Relaxed surfaces of Ti6N7 (R-3)

Miller indices refer to the conventional cell with roughly a = 7.9 Å, c = 7.3 Å. A slab's termination, or an adsorbate's site, needn't be the most stable one. Unless it was free, the lattice is the bulk crystal's, which may come from another functional.

A (3-2-12) slab (35 N and 30 Ti atoms), relaxed in r2SCAN:
65
Lattice="6.6343 0 0 1.3359 9.2947 0 0 0 23.2518" pbc="T T F"
N 1.992 7.298 7.241
N 1.968 0.665 7.413
N 5.976 1.829 7.429
N 0.775 4.711 7.441
N 5.971 8.618 7.424
Ti 4.004 1.43 7.462
Ti 1.233 2.688 7.534
N 3.17 3.258 7.45
Ti 2.708 5.33 7.548
N 4.603 6.113 7.481
Ti 6.655 6.578 7.553
Ti 3.966 7.988 7.574
Ti 7.955 9.218 7.591
N 3.976 1.338 9.377
N 6.611 0.05 9.534
N 1.291 2.66 9.505
Ti 7.24 4.643 9.481
N 2.663 5.25 9.473
Ti 4.606 5.919 9.54
N 6.573 6.613 9.489
N 4.029 8.016 9.492
Ti 1.946 0.67 9.586
Ti 5.905 2.065 9.615
Ti 3.361 3.3 9.586
N 5.281 3.998 9.615
Ti 6.032 8.647 9.581
Ti 3.988 8.012 11.529
N 1.923 0.646 11.632
N 6.002 2.029 11.62
Ti 1.367 2.721 11.642
N 3.296 3.396 11.628
N 0.674 4.656 11.569
Ti 2.598 5.403 11.649
N 4.63 5.985 11.626
Ti 6.663 6.567 11.602
N 5.965 8.573 11.624
Ti 7.894 9.248 11.61
Ti 5.273 3.958 11.723
N 1.952 7.314 11.683
Ti 2.02 0.61 13.637
N 3.98 7.971 13.637
N 6.634 0.014 13.747
Ti 5.979 2.005 13.666
N 1.314 2.625 13.718
Ti 3.229 3.323 13.67
Ti 4.655 6.05 13.712
Ti 5.9 8.67 13.666
N 5.232 3.954 13.76
N 2.688 5.356 13.763
N 6.598 6.719 13.779
Ti 2.021 7.326 13.771
N 3.949 1.337 13.875
Ti 1.305 2.752 15.66
Ti 5.295 3.981 15.678
Ti 2.606 5.392 15.699
Ti 6.553 6.64 15.703
Ti 1.394 9.282 15.718
N 1.949 0.846 15.823
Ti 3.921 1.245 15.79
N 5.957 2.01 15.839
N 3.29 3.352 15.828
N 4.657 5.857 15.771
N 1.852 7.258 15.81
N 6.091 8.711 15.801
N 7.269 4.672 16.011

A (02-21) slab (28 N and 24 Ti atoms), relaxed in r2SCAN:
52
Lattice="6.6343 0 0 -1.9813 6.3315 0 0 0 26.5748" pbc="T T F"
N 2.156 5.73 7.431
Ti 5.903 0.102 7.738
N 1.262 0.527 7.848
Ti 3.214 0.999 8.129
N 5.317 1.813 8.083
Ti 0.671 2.316 8.654
N 2.651 2.886 8.682
Ti 4.655 3.384 9.068
N -0.019 4.137 9.146
Ti 2.031 4.798 9.097
N 4.014 5.349 9.385
Ti -0.703 5.936 9.705
N 3.207 0.316 9.908
N 0.709 1.652 10.438
Ti 2.68 2.281 10.758
N 4.631 2.912 10.915
Ti 0.016 3.479 11.2
N 2.01 4.151 11.21
Ti 3.914 4.785 11.641
N -0.673 5.373 11.727
Ti 1.374 5.917 11.963
N 5.281 0.273 12.242
Ti 0.678 0.947 12.34
N 2.648 1.463 12.614
Ti 4.572 2.112 12.805
N -0.06 2.753 13.081
N 4.023 4.086 13.493
Ti -0.609 4.727 13.77
N 1.315 5.376 13.961
Ti 3.284 5.892 14.235
N 0.663 0.234 14.333
Ti 2.588 0.922 14.612
N 4.635 1.466 14.848
Ti 0.049 2.054 14.934
N 1.952 2.688 15.365
Ti 3.946 3.36 15.375
N -0.669 3.926 15.66
Ti 1.283 4.558 15.817
N 3.253 5.187 16.137
N 2.736 0.191 16.667
Ti 4.665 0.903 16.87
N -0.052 1.49 17.19
N 3.982 2.702 17.429
Ti 1.932 2.041 17.478
Ti -0.693 3.455 17.507
N 1.312 3.952 17.893
Ti 3.291 4.523 17.921
Ti 0.749 5.84 18.446
N -1.355 5.026 18.491
N 2.701 6.312 18.727
Ti 0.041 0.406 18.837
N 1.807 1.109 19.144
